Computed properties of Y4P2O3 (P-6m2)

Y4P2O3 was built from La4P2S3 (P-6m2; itself a randomly generated crystal) by replacing S by O, then replacing La by Y.

VASP relaxed the cell in PBEsol, with PBE PAW potentials (O, P, Y_sv), a 520 eV cutoff, Gaussian smearing of 0.1 eV. A copy was also relaxed with the machine-learned potential SevenNet-0+D3(BJ).

Computing times, on virtual CPUs of a shared server
Method | k-points | One run
PBEsol (VASP) | 5×5×8 | 31 s on 8 CPUs
mBJ (VASP) | 5×5×8 | 3.8 min on 1 CPU
HSEsol (VASP) | 2×2×4 | 7.3 min on 2 CPUs
SevenNet-0+D3(BJ) | n/a | under 1 s on 1 CPU
One run is the wall time to compute the 9-atom cell from scratch, at fixed geometry with those k-points, plus any analysis of its bands, orbitals and charges, which differs between methods.

A machine-learned potential finds that this structure, once disturbed, distorts and gains at least 10 meV per atom. The formation energy's elemental references include orthorhombic P.

Property | Method and value
Formation energy (eV/atom) | PBEsol gives −2.500, SevenNet-0+D3(BJ) gives −2.459
Volume per atom (Å³) | PBEsol gives 17.77, SevenNet-0+D3(BJ) gives 18.46

It has no band gap in PBEsol.

At 0 K, SevenNet-0+D3(BJ) finds it unstable against strain.

{"space_group": "P-6m2 (No. 187)", "abc_angstrom": [7.104, 7.104, 3.659], "angles": [90, 90, 120], "sites": [["P", "1a", 0, 0, 0], ["P", "1e", 0.6667, 0.3333, 0], ["O", "3k", 0.203, 0.4061, 0.5], ["Y", "3k", 0.3193, 0.1597, 0.5], ["Y", "1c", 0.3333, 0.6667, 0]]}